Relaxed structures from a DFT study of Mn on Ga's site at the intrinsic stacking fault on (111) in GaN (F-43m)

They can include metastable forms and reference structures, such as a clean host or a free molecule. Learned potentials proposed many of the starting structures, and made any amorphous part.

A guest at one site (Ga95MnN96, charge -1, net moment 5 μB), relaxed in r2SCAN:
192
Lattice="9.543 -5.5097 0 0 11.0193 0 0 0 20.7713" pbc="T T T"
Ga 0.008 0.005 0.006
Ga 3.174 0.005 0.006
Ga 1.591 2.747 0.006
N 4.775 -2.756 1.954
N 7.955 -2.756 1.952
N 3.193 -0.006 1.973
N 6.365 -0.002 1.954
N 1.591 2.769 1.973
N 4.77 2.754 1.952
N 7.949 2.754 1.954
N 0.001 5.514 1.954
N 3.181 5.514 1.954
N 6.36 5.507 1.954
N 9.532 5.503 1.973
N 1.591 8.267 1.952
Ga 6.365 -3.675 2.592
Ga 1.591 -0.914 2.595
Ga 4.777 -0.921 2.601
Ga 7.956 -0.919 2.592
Ga 0.004 1.835 2.595
Ga 3.178 1.835 2.595
Ga 6.36 1.835 2.592
Ga 1.591 4.597 2.601
Ga 4.769 4.59 2.592
Ga 7.948 4.589 2.601
Ga 0 7.35 2.593
Ga 3.182 7.35 2.592
N 6.364 -3.674 4.548
N 7.955 -0.919 4.548
N 6.361 1.836 4.548
N 4.77 4.591 4.548
N 0 7.348 4.548
N 3.182 7.348 4.548
N 1.591 -0.919 4.553
N 4.776 -0.921 4.556
N 0 1.837 4.553
N 3.182 1.837 4.553
N 1.591 4.597 4.556
N 7.948 4.589 4.556
Ga 7.953 -4.592 5.193
Ga 3.182 -1.835 5.193
Ga 6.366 -1.838 5.194
Ga 1.591 0.919 5.193
Ga 4.771 0.917 5.193
Ga 7.953 0.919 5.19
Ga 0.002 3.674 5.193
Ga 3.18 3.674 5.193
Ga 6.359 3.672 5.194
Ga 1.591 6.432 5.194
Ga 4.772 6.428 5.19
Ga 0 9.184 5.193
N 7.953 -4.591 7.145
N 3.182 -1.836 7.145
N 6.364 -1.837 7.145
N 1.591 0.919 7.145
N 4.772 0.918 7.145
N 7.953 0.919 7.141
N 0 3.674 7.145
N 3.181 3.674 7.145
N 6.361 3.673 7.145
N 1.591 6.43 7.145
N 4.772 6.428 7.141
N 0 9.183 7.145
Ga 4.772 -2.755 7.792
Ga 7.954 -2.755 7.794
Ga 0 0 7.793
Ga 3.182 0 7.793
Ga 6.363 0 7.792
Ga 1.591 2.755 7.793
Ga 4.771 2.755 7.794
Ga 7.953 2.755 7.792
Ga 0 5.51 7.792
Ga 3.182 5.51 7.792
Ga 6.362 5.51 7.792
Ga 1.591 8.266 7.794
N 4.772 -2.755 9.737
N 7.953 -2.754 9.739
N 0.001 0 9.738
N 3.181 0 9.738
N 6.363 0.001 9.737
N 1.591 2.755 9.738
N 4.772 2.755 9.739
N 7.954 2.754 9.737
N -0.001 5.51 9.737
N 3.182 5.51 9.737
N 6.362 5.511 9.737
N 1.591 8.264 9.739
Ga 7.953 -4.591 10.389
Ga 3.182 -1.836 10.389
Ga 6.361 -1.835 10.387
Ga 1.591 0.919 10.389
Ga 4.772 0.918 10.389
Ga 7.953 0.919 10.39
Ga 0.001 3.674 10.389
Ga 3.181 3.674 10.389
Ga 6.364 3.674 10.387
Ga 1.591 6.426 10.387
Ga 4.772 6.428 10.39
Ga 0 9.183 10.389
N 7.953 -4.591 12.33
N 3.181 -1.836 12.33
N 6.357 -1.833 12.328
N 1.591 0.918 12.331
N 4.772 0.919 12.33
N 7.953 0.919 12.334
N 0 3.673 12.33
N 3.182 3.673 12.33
N 6.368 3.676 12.328
N 1.591 6.422 12.328
N 4.772 6.428 12.334
N 0.001 9.183 12.33
Ga 4.77 -2.753 12.986
Ga 7.949 -2.752 12.978
Ga 0.001 0.001 12.986
Ga 3.181 0.001 12.987
Ga 6.36 0.001 12.986
Ga 1.591 2.754 12.986
Ga 4.776 2.758 12.978
Ga 7.955 2.756 12.986
Ga 0.001 5.507 12.986
Ga 3.181 5.507 12.986
Ga 6.365 5.511 12.986
Ga 1.591 8.26 12.978
N 4.768 -2.753 14.929
N 7.941 -2.747 14.911
N 0.001 0.001 14.924
N 3.181 0.001 14.924
N 6.359 0.004 14.929
N 1.591 2.754 14.924
N 4.784 2.762 14.911
N 7.957 2.756 14.929
N -0.001 5.506 14.929
N 3.183 5.506 14.929
N 6.366 5.513 14.929
N 1.591 8.25 14.911
Ga 6.362 -3.668 15.584
Ga 9.535 -3.668 15.587
Ga 4.766 -0.915 15.585
Ga 7.949 -0.92 15.584
Ga 3.19 1.842 15.587
Ga 6.363 1.841 15.584
Ga 1.591 4.585 15.585
Ga 4.776 4.59 15.584
Ga 7.959 4.595 15.585
Ga 0.004 7.344 15.584
Ga 3.178 7.344 15.584
Ga 1.591 10.092 15.587
N 9.457 -3.623 17.491
N 4.772 -0.918 17.529
N 7.941 -0.905 17.529
N 6.38 1.841 17.529
N 9.539 1.82 17.529
N 3.268 1.887 17.491
N 1.591 4.591 17.529
N 4.784 4.604 17.529
N 7.954 4.592 17.529
N 3.186 7.33 17.529
N 6.345 7.351 17.529
N 1.591 10.002 17.491
Ga 7.955 -4.581 18.167
Ga 6.36 -1.835 18.172
Ga 9.536 -1.842 18.167
Mn 1.591 0.919 18.179
Ga 4.771 0.929 18.167
Ga 7.953 0.919 18.175
Ga 3.19 3.667 18.167
Ga 6.365 3.675 18.172
Ga 1.591 6.425 18.172
Ga 4.772 6.428 18.175
Ga 0.01 9.18 18.168
Ga 3.172 9.18 18.167
N 3.185 -1.838 20.128
N 6.364 -1.837 20.127
N 4.775 0.916 20.128
N 7.953 0.919 20.131
N 0.001 3.677 20.128
N 3.181 3.677 20.128
N 6.361 3.672 20.127
N 9.54 3.672 20.128
N 1.591 6.43 20.127
N 4.772 6.428 20.131
N 7.95 6.426 20.128
N 1.591 0.919 20.241
Ga 4.772 -2.753 20.768
Ga 7.958 -2.757 20.765
Ga 6.361 0 20.768
Ga 4.767 2.752 20.765
Ga 7.953 2.757 20.768
Ga 0.002 5.509 20.768
Ga 3.18 5.509 20.768
Ga 6.364 5.509 20.768
Ga 1.591 8.27 20.765

A guest at one site (Ga95MnN96, charge -1, net moment 5 μB), relaxed in r2SCAN:
192
Lattice="9.543 -5.5097 0 0 11.0193 0 0 0 20.7713" pbc="T T T"
Ga 4.772 -2.755 -0.001
Ga 7.954 -2.756 0.001
Ga 0 0 0
Ga 3.181 0 0
Ga 6.363 0 -0.001
Ga 1.591 2.755 0
Ga 4.771 2.754 0.001
Ga 7.952 2.755 -0.001
Ga 0 5.51 -0.001
Ga 3.181 5.51 -0.001
Ga 6.362 5.509 -0.001
Ga 1.591 8.266 0.001
N 4.771 -2.755 1.947
N 7.953 -2.755 1.948
N 0 0 1.947
N 3.181 0 1.947
N 6.362 0 1.947
N 1.591 2.755 1.947
N 4.772 2.755 1.948
N 7.953 2.755 1.947
N 0 5.509 1.947
N 3.182 5.509 1.947
N 6.363 5.51 1.947
N 1.591 8.265 1.948
Ga 6.362 -3.672 2.598
Ga 1.591 -0.918 2.6
Ga 4.772 -0.918 2.599
Ga 7.952 -0.918 2.598
Ga 0.001 1.836 2.6
Ga 3.181 1.836 2.6
Ga 6.363 1.837 2.598
Ga 1.591 4.591 2.599
Ga 4.773 4.592 2.598
Ga 7.953 4.591 2.599
Ga 0.001 7.345 2.598
Ga 3.181 7.345 2.598
N 6.36 -3.671 4.541
N 1.591 -0.918 4.542
N 4.771 -0.918 4.542
N 7.95 -0.917 4.541
N 0.001 1.836 4.542
N 3.181 1.836 4.542
N 6.365 1.839 4.541
N 1.591 4.591 4.542
N 4.775 4.592 4.541
N 7.953 4.592 4.542
N 0.001 7.343 4.541
N 3.181 7.343 4.541
Ga 7.951 -4.589 5.195
Ga 6.361 -1.836 5.2
Ga 9.541 -1.836 5.195
Ga 1.591 0.918 5.205
Ga 4.773 0.92 5.195
Ga 7.953 0.918 5.199
Ga 3.184 3.673 5.195
Ga 6.364 3.674 5.2
Ga 1.591 6.426 5.2
Ga 4.772 6.428 5.199
Ga 0.001 9.18 5.195
Ga 3.18 9.18 5.195
N 7.946 -4.587 7.131
N 6.359 -1.835 7.143
N 9.535 -1.833 7.131
N 1.591 0.918 7.143
N 4.779 0.923 7.131
N 7.953 0.918 7.14
N 3.189 3.677 7.131
N 6.365 3.675 7.143
N 1.591 6.425 7.143
N 4.772 6.428 7.14
N 0.001 9.174 7.131
N 3.181 9.174 7.131
Ga 7.954 -2.755 7.796
Ga 3.191 -0.005 7.801
Ga 6.361 0.002 7.8
Ga 9.542 -0.002 7.8
Ga 1.591 2.765 7.801
Ga 4.771 2.754 7.796
Ga 7.955 2.755 7.8
Ga 3.183 5.507 7.8
Ga 6.364 5.512 7.8
Ga 9.534 5.504 7.801
Ga 1.591 8.265 7.796
Ga 4.769 8.264 7.8
N 7.954 -2.755 9.741
N 3.274 -0.054 9.702
N 6.381 -0.003 9.743
N 9.537 0.018 9.743
N 7.941 2.74 9.743
N 4.771 2.754 9.741
N 1.591 2.862 9.702
N 3.188 5.527 9.743
N 6.344 5.507 9.743
N 9.45 5.456 9.702
N 4.784 8.25 9.743
N 1.591 8.265 9.741
Ga 3.19 -1.83 10.381
Ga 6.365 -1.838 10.383
Mn 1.591 0.918 10.395
Ga 4.771 0.907 10.381
Ga 7.953 0.918 10.391
Ga 0.011 3.678 10.381
Ga 3.171 3.678 10.381
Ga 6.36 3.672 10.383
Ga 9.534 3.68 10.381
Ga 1.591 6.43 10.383
Ga 4.772 6.428 10.391
Ga 7.954 6.417 10.381
N 3.185 -1.838 12.34
N 6.364 -1.838 12.337
N 4.775 0.915 12.34
N 7.953 0.918 12.344
N 0.001 3.677 12.34
N 3.18 3.677 12.34
N 6.36 3.672 12.337
N 9.539 3.672 12.34
N 1.591 6.43 12.337
N 4.772 6.428 12.344
N 7.95 6.425 12.34
N 1.591 0.918 12.452
Ga 4.772 -2.753 12.977
Ga 7.958 -2.758 12.971
Ga 0.007 0.004 12.989
Ga 3.174 0.004 12.989
Ga 6.361 -0.001 12.977
Ga 1.591 2.746 12.989
Ga 4.767 2.752 12.971
Ga 7.953 2.756 12.977
Ga 0.002 5.509 12.977
Ga 3.18 5.509 12.977
Ga 6.364 5.508 12.977
Ga 1.591 8.27 12.971
N 4.775 -2.756 14.934
N 7.955 -2.756 14.931
N 6.365 -0.003 14.934
N 4.77 2.753 14.931
N 7.949 2.754 14.934
N 0.001 5.513 14.934
N 3.18 5.513 14.934
N 6.36 5.507 14.934
N 1.591 8.267 14.931
N 3.193 -0.007 14.955
N 1.591 2.768 14.955
N 9.532 5.503 14.955
Ga 6.365 -3.675 15.573
Ga 1.591 -0.915 15.576
Ga 4.777 -0.921 15.582
Ga 7.956 -0.92 15.573
Ga 0.003 1.835 15.576
Ga 3.178 1.835 15.576
Ga 6.359 1.834 15.573
Ga 1.591 4.597 15.582
Ga 4.769 4.59 15.573
Ga 7.948 4.588 15.582
Ga 0 7.35 15.573
Ga 3.181 7.35 15.573
N 6.364 -3.674 17.528
N 1.591 -0.919 17.533
N 4.776 -0.921 17.536
N 7.954 -0.919 17.528
N 0 1.837 17.533
N 3.182 1.837 17.533
N 6.361 1.835 17.528
N 1.591 4.597 17.536
N 4.77 4.591 17.528
N 7.948 4.589 17.536
N 0 7.348 17.528
N 3.182 7.348 17.528
Ga 7.953 -4.593 18.174
Ga 3.182 -1.836 18.174
Ga 6.366 -1.839 18.175
Ga 1.591 0.918 18.174
Ga 4.771 0.917 18.174
Ga 7.953 0.918 18.17
Ga 0.001 3.673 18.174
Ga 3.18 3.673 18.174
Ga 6.359 3.671 18.175
Ga 1.591 6.432 18.175
Ga 4.772 6.428 18.17
Ga 0 9.184 18.174
N 7.953 -4.592 20.125
N 3.182 -1.837 20.125
N 6.364 -1.838 20.125
N 1.591 0.918 20.125
N 4.772 0.918 20.125
N 7.953 0.918 20.122
N 0 3.673 20.125
N 3.181 3.673 20.125
N 6.361 3.672 20.125
N 1.591 6.43 20.125
N 4.772 6.428 20.122
N 0 9.183 20.125

A guest at one site (Ga95MnN96, charge -1, net moment 5 μB), relaxed in r2SCAN:
192
Lattice="9.543 -5.5097 0 0 11.0193 0 0 0 20.7713" pbc="T T T"
Ga 4.77 -2.754 0.001
Ga 7.953 -2.755 0.002
Ga 0 0 0.002
Ga 3.181 0 0.002
Ga 6.362 0 0.005
Ga 1.591 2.754 0.002
Ga 4.774 2.756 0.001
Ga 7.953 2.755 0.002
Ga 0 5.507 0.001
Ga 3.181 5.51 0.005
Ga 6.363 5.509 0.002
Ga 1.591 8.265 0.002
N 4.767 -2.752 1.943
N 7.953 -2.756 1.945
N 0 0 1.945
N 3.181 0 1.945
N 1.591 2.754 1.945
N 4.777 2.758 1.943
N 7.954 2.755 1.945
N 0 5.503 1.943
N 6.363 5.51 1.945
N 1.59 8.264 1.945
N 6.362 0 1.95
N 3.181 5.51 1.95
Ga 6.358 -3.671 2.596
Ga 1.59 -0.918 2.604
Ga 4.769 -0.917 2.604
Ga 7.953 -0.921 2.604
Ga 0 1.835 2.604
Ga 3.186 1.839 2.596
Ga 6.365 1.838 2.604
Ga 1.591 4.588 2.604
Ga 4.774 4.593 2.604
Ga 7.954 4.592 2.604
Ga 0 7.341 2.596
Ga 3.179 7.348 2.604
N 6.35 -3.666 4.528
N 1.59 -0.918 4.541
N 4.768 -0.915 4.547
N 7.952 -0.923 4.547
N 0 1.836 4.541
N 3.194 1.844 4.528
N 6.367 1.838 4.547
N 1.592 4.587 4.547
N 4.775 4.595 4.547
N 7.954 4.592 4.541
N 0 7.331 4.528
N 3.177 7.347 4.547
Ga 7.945 -4.587 5.204
Ga 3.175 -1.833 5.203
Ga 6.358 -1.839 5.201
Ga 1.599 0.923 5.204
Ga 4.772 0.923 5.201
Ga 7.957 0.915 5.201
Ga 0 3.666 5.203
Ga 3.186 3.671 5.201
Ga 6.369 3.677 5.203
Ga 1.587 6.425 5.201
Ga 4.771 6.433 5.201
Ga 0 9.173 5.204
N 7.864 -4.54 7.108
N 3.18 -1.836 7.148
N 6.349 -1.824 7.146
N 4.79 0.923 7.146
N 7.948 0.9 7.146
N 1.68 0.969 7.108
N 0 3.671 7.148
N 3.195 3.686 7.146
N 6.364 3.674 7.148
N 1.596 6.41 7.146
N 4.754 6.433 7.146
N 0 9.08 7.108
Ga 4.768 -2.753 7.791
Ga 7.943 -2.762 7.787
Mn 0 0 7.791
Ga 3.181 0.012 7.787
Ga 6.362 0 7.794
Ga 1.601 2.748 7.787
Ga 7.964 2.749 7.787
Ga 4.776 2.757 7.791
Ga 0 5.505 7.791
Ga 3.181 5.51 7.794
Ga 6.363 5.522 7.787
Ga 1.58 8.259 7.787
N 4.77 -2.754 9.745
N 7.949 -2.753 9.745
N 3.185 0.002 9.745
N 6.362 0 9.747
N 1.595 2.756 9.745
N 4.774 2.756 9.745
N 7.953 2.751 9.745
N 0 5.508 9.745
N 3.181 5.51 9.747
N 6.359 5.512 9.745
N 1.591 8.26 9.745
N 0.001 0 9.853
Ga 7.96 -4.595 10.393
Ga 3.176 -1.834 10.38
Ga 6.363 -1.838 10.384
Ga 1.584 0.914 10.393
Ga 4.771 0.918 10.384
Ga 7.954 0.919 10.384
Ga 0 3.667 10.38
Ga 3.181 3.672 10.384
Ga 6.368 3.676 10.38
Ga 1.59 6.429 10.384
Ga 4.773 6.428 10.384
Ga 0 9.19 10.393
N 3.18 -1.836 12.339
N 6.361 -1.835 12.34
N 4.774 0.919 12.34
N 7.953 0.916 12.34
N 0 3.672 12.339
N 3.183 3.674 12.34
N 6.363 3.673 12.339
N 1.591 6.425 12.34
N 4.77 6.429 12.34
N 7.942 -4.585 12.357
N 1.602 0.924 12.357
N 0 9.17 12.357
Ga 4.771 -2.754 12.976
Ga 7.951 -2.754 12.981
Ga 0 0 12.963
Ga 3.183 0.001 12.981
Ga 6.362 0 12.977
Ga 1.593 2.756 12.981
Ga 4.773 2.755 12.976
Ga 7.953 2.752 12.981
Ga 0 5.508 12.976
Ga 3.181 5.51 12.977
Ga 6.36 5.511 12.981
Ga 1.591 8.262 12.981
N 4.773 -2.755 14.932
N 7.953 -2.752 14.936
N 0 0 14.928
N 3.184 -0.002 14.936
N 6.362 0 14.932
N 1.591 2.758 14.936
N 4.771 2.754 14.932
N 7.95 2.753 14.936
N 0 5.51 14.932
N 3.181 5.509 14.932
N 6.36 5.508 14.936
N 1.593 8.263 14.936
Ga 6.363 -3.674 15.576
Ga 1.589 -0.918 15.573
Ga 4.773 -0.919 15.577
Ga 7.953 -0.917 15.577
Ga 0 1.835 15.573
Ga 3.181 1.836 15.576
Ga 6.361 1.836 15.577
Ga 1.591 4.593 15.577
Ga 4.771 4.59 15.577
Ga 7.954 4.592 15.573
Ga 0 7.347 15.576
Ga 3.183 7.346 15.577
N 6.362 -3.673 17.528
N 1.591 -0.918 17.526
N 4.773 -0.919 17.528
N 7.953 -0.918 17.528
N 0 1.836 17.526
N 3.182 1.837 17.528
N 6.362 1.836 17.528
N 1.591 4.592 17.528
N 4.771 4.591 17.528
N 7.953 4.591 17.526
N 0 7.346 17.528
N 3.182 7.346 17.528
Ga 7.953 -4.592 18.174
Ga 3.181 -1.836 18.173
Ga 6.363 -1.837 18.176
Ga 1.59 0.918 18.174
Ga 4.772 0.918 18.176
Ga 7.953 0.918 18.176
Ga 0 3.672 18.173
Ga 3.181 3.673 18.176
Ga 6.363 3.673 18.173
Ga 1.591 6.428 18.176
Ga 4.772 6.427 18.176
Ga 0 9.183 18.174
N 7.953 -4.592 20.121
N 3.18 -1.836 20.12
N 6.362 -1.836 20.123
N 1.591 0.918 20.121
N 4.772 0.918 20.123
N 7.953 0.918 20.123
N 0 3.672 20.12
N 3.182 3.673 20.123
N 6.364 3.674 20.12
N 1.591 6.427 20.123
N 4.771 6.428 20.123
N 0 9.183 20.121

A guest at one site (Ga95MnN96, charge -1, net moment 5 μB), relaxed in r2SCAN:
192
Lattice="9.543 -5.5097 0 0 11.0193 0 0 0 20.7713" pbc="T T T"
Ga 4.776 -2.757 0
Ga 7.954 -2.755 0
Ga 0.001 0 0
Ga 3.181 -0.001 0
Ga 1.59 2.755 0
Ga 4.768 2.752 0
Ga 7.952 2.756 0
Ga 0.001 5.514 0
Ga 6.363 5.508 0
Ga 1.592 8.265 0
N 6.363 0 1.947
N 3.182 5.509 1.947
N 4.774 -2.756 1.951
N 7.953 -2.755 1.951
N 0.001 0 1.952
N 3.182 -0.001 1.951
N 1.591 2.755 1.951
N 4.77 2.753 1.951
N 7.953 2.755 1.951
N 0.001 5.512 1.951
N 6.362 5.509 1.951
N 1.591 8.264 1.951
Ga 6.364 -3.674 2.599
Ga 1.591 -0.918 2.598
Ga 4.773 -0.919 2.596
Ga 7.953 -0.918 2.596
Ga 0.001 1.836 2.598
Ga 3.18 1.836 2.599
Ga 6.362 1.836 2.596
Ga 1.591 4.592 2.596
Ga 4.772 4.591 2.596
Ga 7.953 4.591 2.598
Ga 0.001 7.347 2.599
Ga 3.182 7.346 2.596
N 6.363 -3.674 4.546
N 1.591 -0.919 4.545
N 4.773 -0.918 4.543
N 7.953 -0.918 4.543
N 0.001 1.836 4.545
N 3.181 1.836 4.546
N 6.363 1.836 4.543
N 1.592 4.591 4.543
N 4.772 4.592 4.543
N 7.953 4.591 4.545
N 0.001 7.346 4.546
N 3.181 7.345 4.543
Ga 7.954 -4.592 5.198
Ga 3.182 -1.837 5.194
Ga 6.362 -1.837 5.195
Ga 1.591 0.918 5.197
Ga 4.773 0.918 5.195
Ga 7.953 0.918 5.195
Ga 0.001 3.674 5.194
Ga 3.182 3.673 5.195
Ga 6.362 3.672 5.194
Ga 1.591 6.427 5.195
Ga 4.772 6.428 5.195
Ga 0.001 9.183 5.197
N 7.953 -4.592 7.14
N 3.184 -1.838 7.135
N 6.361 -1.836 7.138
N 1.591 0.918 7.14
N 4.774 0.919 7.138
N 7.953 0.916 7.138
N 0.001 3.675 7.135
N 3.183 3.674 7.138
N 6.361 3.672 7.135
N 1.591 6.426 7.138
N 4.771 6.428 7.138
N 0.001 9.182 7.14
Ga 4.773 -2.755 7.797
Ga 7.954 -2.753 7.793
Ga 0.001 0 7.804
Ga 3.183 -0.002 7.793
Ga 6.363 0 7.797
Ga 1.591 2.757 7.793
Ga 4.772 2.754 7.797
Ga 7.951 2.754 7.793
Ga 0.001 5.51 7.797
Ga 3.182 5.509 7.797
Ga 6.361 5.508 7.793
Ga 1.593 8.264 7.793
N 4.775 -2.757 9.739
N 7.954 -2.746 9.727
N 0.001 0 9.741
N 3.189 -0.005 9.727
N 6.363 0 9.737
N 1.59 2.763 9.727
N 4.769 2.753 9.739
N 7.945 2.751 9.727
N 0.001 5.513 9.739
N 3.182 5.509 9.737
N 6.356 5.504 9.727
N 1.599 8.261 9.727
Ga 7.944 -4.586 10.396
Ga 3.181 -1.837 10.39
Ga 6.365 -1.837 10.395
Ga 1.6 0.923 10.396
Ga 4.771 0.916 10.395
Ga 7.952 0.92 10.395
Ga 0.001 3.672 10.39
Ga 3.179 3.673 10.395
Ga 6.363 3.673 10.39
Ga 1.593 6.43 10.395
Ga 4.773 6.425 10.395
Ga 0.001 9.172 10.396
N 7.862 -4.539 12.298
N 3.182 -1.837 12.334
N 6.352 -1.823 12.338
N 4.789 0.92 12.338
N 7.946 0.902 12.338
N 1.682 0.97 12.298
N 0.001 3.674 12.335
N 3.192 3.687 12.338
N 6.362 3.672 12.335
N 1.598 6.411 12.338
N 4.755 6.43 12.338
N 0.001 9.078 12.298
Ga 4.771 -2.755 12.976
Ga 7.947 -2.761 12.974
Mn 0 0 12.997
Ga 3.18 0.008 12.974
Ga 6.363 0 12.984
Ga 1.598 2.749 12.974
Ga 4.773 2.755 12.976
Ga 7.961 2.752 12.974
Ga 0.001 5.508 12.976
Ga 3.182 5.509 12.984
Ga 6.364 5.518 12.974
Ga 1.583 8.261 12.974
N 4.774 -2.756 14.932
N 7.954 -2.751 14.935
N 3.185 -0.003 14.935
N 6.363 0 14.939
N 1.59 2.759 14.935
N 4.77 2.753 14.932
N 7.949 2.753 14.935
N 0.001 5.512 14.932
N 3.182 5.509 14.939
N 6.36 5.507 14.935
N 1.595 8.263 14.935
N 0.001 0 15.055
Ga 6.367 -3.676 15.571
Ga 1.585 -0.915 15.586
Ga 4.771 -0.92 15.574
Ga 7.955 -0.919 15.574
Ga 0.001 1.829 15.586
Ga 3.177 1.833 15.571
Ga 6.362 1.838 15.574
Ga 1.589 4.59 15.574
Ga 4.774 4.59 15.574
Ga 7.96 4.595 15.586
Ga 3.182 7.348 15.574
Ga 0.001 7.352 15.571
N 6.365 -3.675 17.529
N 4.775 -0.921 17.532
N 7.954 -0.915 17.532
N 3.179 1.835 17.529
N 6.359 1.835 17.532
N 1.59 4.595 17.532
N 4.769 4.588 17.532
N 0.001 7.348 17.529
N 3.185 7.345 17.532
N 1.603 -0.926 17.553
N 0.001 1.85 17.553
N 7.941 4.584 17.553
Ga 7.957 -4.594 18.174
Ga 3.187 -1.84 18.18
Ga 6.366 -1.838 18.17
Ga 1.588 0.916 18.174
Ga 4.769 0.916 18.17
Ga 7.953 0.922 18.17
Ga 0.001 3.679 18.18
Ga 3.178 3.671 18.17
Ga 6.357 3.67 18.18
Ga 1.592 6.431 18.17
Ga 4.775 6.426 18.17
Ga 0.001 9.186 18.174
N 7.952 -4.591 20.131
N 3.186 -1.84 20.134
N 6.364 -1.837 20.125
N 1.592 0.918 20.131
N 4.771 0.917 20.125
N 7.953 0.92 20.125
N 0.001 3.678 20.134
N 3.18 3.672 20.125
N 6.358 3.67 20.134
N 1.592 6.43 20.125
N 4.774 6.426 20.125
N 0.001 9.182 20.131
Ga 6.363 0 20.767
Ga 3.182 5.509 20.767
